Relaxed surfaces of PbTiWNb (I4/mmm)

Miller indices refer to the conventional cell with roughly a = 3.3 Å, c = 29.9 Å. A slab's termination, or an adsorbate's site, needn't be the most stable one. Unless it was free, the lattice is the bulk crystal's, which may come from another functional.

A (001) slab (2 Nb, 2 Pb, 2 Ti and 2 W atoms), relaxed in r2SCAN:
8
Lattice="3.2593 0 0 0 3.2593 0 0 0 26.589" pbc="T T F"
Pb 0 0 7.383
Ti 1.63 1.63 9.414
W 0 0 10.848
Nb 1.63 1.63 12.425
Nb 0 0 14.164
W 1.63 1.63 15.741
Ti 0 0 17.175
Pb 1.63 1.63 19.206

A (001) slab with H added as an adsorbate (1 H, 8 Nb, 8 Pb, 8 Ti and 8 W atoms), relaxed in r2SCAN with the first 16 atoms held:
33
Lattice="6.5186 0 0 0 6.5186 0 0 0 26.589" pbc="T T F"
Pb 0 0 6.133
Pb 3.259 0 6.133
Pb 0 3.259 6.133
Pb 3.259 3.259 6.133
Ti 1.63 1.63 8.164
Ti 4.889 1.63 8.164
Ti 1.63 4.889 8.164
Ti 4.889 4.889 8.164
W 0 0 9.598
W 3.259 0 9.598
W 0 3.259 9.598
W 3.259 3.259 9.598
Nb 1.63 1.63 11.175
Nb 4.889 1.63 11.175
Nb 1.63 4.889 11.175
Nb 4.889 4.889 11.175
Nb 0.001 0.001 12.911
Nb 3.258 0.001 12.911
Nb 0.001 3.258 12.911
Nb 3.258 3.258 12.911
W 1.63 1.63 14.465
W 4.889 1.63 14.49
W 1.63 4.889 14.49
W 4.889 4.889 14.476
Ti 3.283 3.283 15.935
Ti 6.495 3.283 15.935
Ti 3.283 6.495 15.935
Ti 6.495 6.495 15.935
Pb 4.889 1.63 17.78
Pb 1.63 4.889 17.78
Pb 1.63 1.63 17.888
Pb 4.889 4.889 18.439
H 1.63 1.63 19.673

A (001) slab with H added as an adsorbate (1 H, 8 Nb, 8 Pb, 8 Ti and 8 W atoms), relaxed in r2SCAN with the first 16 atoms held:
33
Lattice="6.5186 0 0 0 6.5186 0 0 0 26.589" pbc="T T F"
Pb 0 0 6.133
Pb 3.259 0 6.133
Pb 0 3.259 6.133
Pb 3.259 3.259 6.133
Ti 1.63 1.63 8.164
Ti 4.889 1.63 8.164
Ti 1.63 4.889 8.164
Ti 4.889 4.889 8.164
W 0 0 9.598
W 3.259 0 9.598
W 0 3.259 9.598
W 3.259 3.259 9.598
Nb 1.63 1.63 11.175
Nb 4.889 1.63 11.175
Nb 1.63 4.889 11.175
Nb 4.889 4.889 11.175
Nb 0 3.277 12.91
Nb 3.259 3.267 12.902
Nb 0 6.517 12.92
Nb 3.259 6.515 12.911
W 1.63 1.648 14.468
W 4.889 1.648 14.468
W 1.637 4.899 14.499
W 4.882 4.899 14.499
Ti 0 0.071 15.921
Ti 3.259 0.079 15.933
Ti 3.259 3.199 15.909
Ti 0 3.259 15.929
H 0 0.298 17.737
Pb 1.658 4.887 17.85
Pb 4.86 4.887 17.85
Pb 1.646 1.654 18.31
Pb 4.873 1.654 18.31

A (001) slab (8 Nb, 8 Pb, 8 Ti and 8 W atoms), relaxed in r2SCAN with the first 16 atoms held:
32
Lattice="6.5186 0 0 0 6.5186 0 0 0 26.589" pbc="T T F"
Pb 0 0 6.133
Pb 3.259 0 6.133
Pb 0 3.259 6.133
Pb 3.259 3.259 6.133
Ti 1.63 1.63 8.164
Ti 4.889 1.63 8.164
Ti 1.63 4.889 8.164
Ti 4.889 4.889 8.164
W 0 0 9.598
W 3.259 0 9.598
W 0 3.259 9.598
W 3.259 3.259 9.598
Nb 1.63 1.63 11.175
Nb 4.889 1.63 11.175
Nb 1.63 4.889 11.175
Nb 4.889 4.889 11.175
Nb 0 0 12.908
Nb 3.259 0 12.908
Nb 0 3.259 12.908
Nb 3.259 3.259 12.908
W 1.63 1.63 14.487
W 4.889 1.63 14.481
W 1.63 4.889 14.481
W 4.889 4.889 14.488
Ti 0 0 15.932
Ti 3.259 0 15.932
Ti 0 3.259 15.932
Ti 3.259 3.259 15.932
Pb 4.889 1.63 17.706
Pb 1.63 4.889 17.706
Pb 1.63 1.63 18.36
Pb 4.889 4.889 18.363
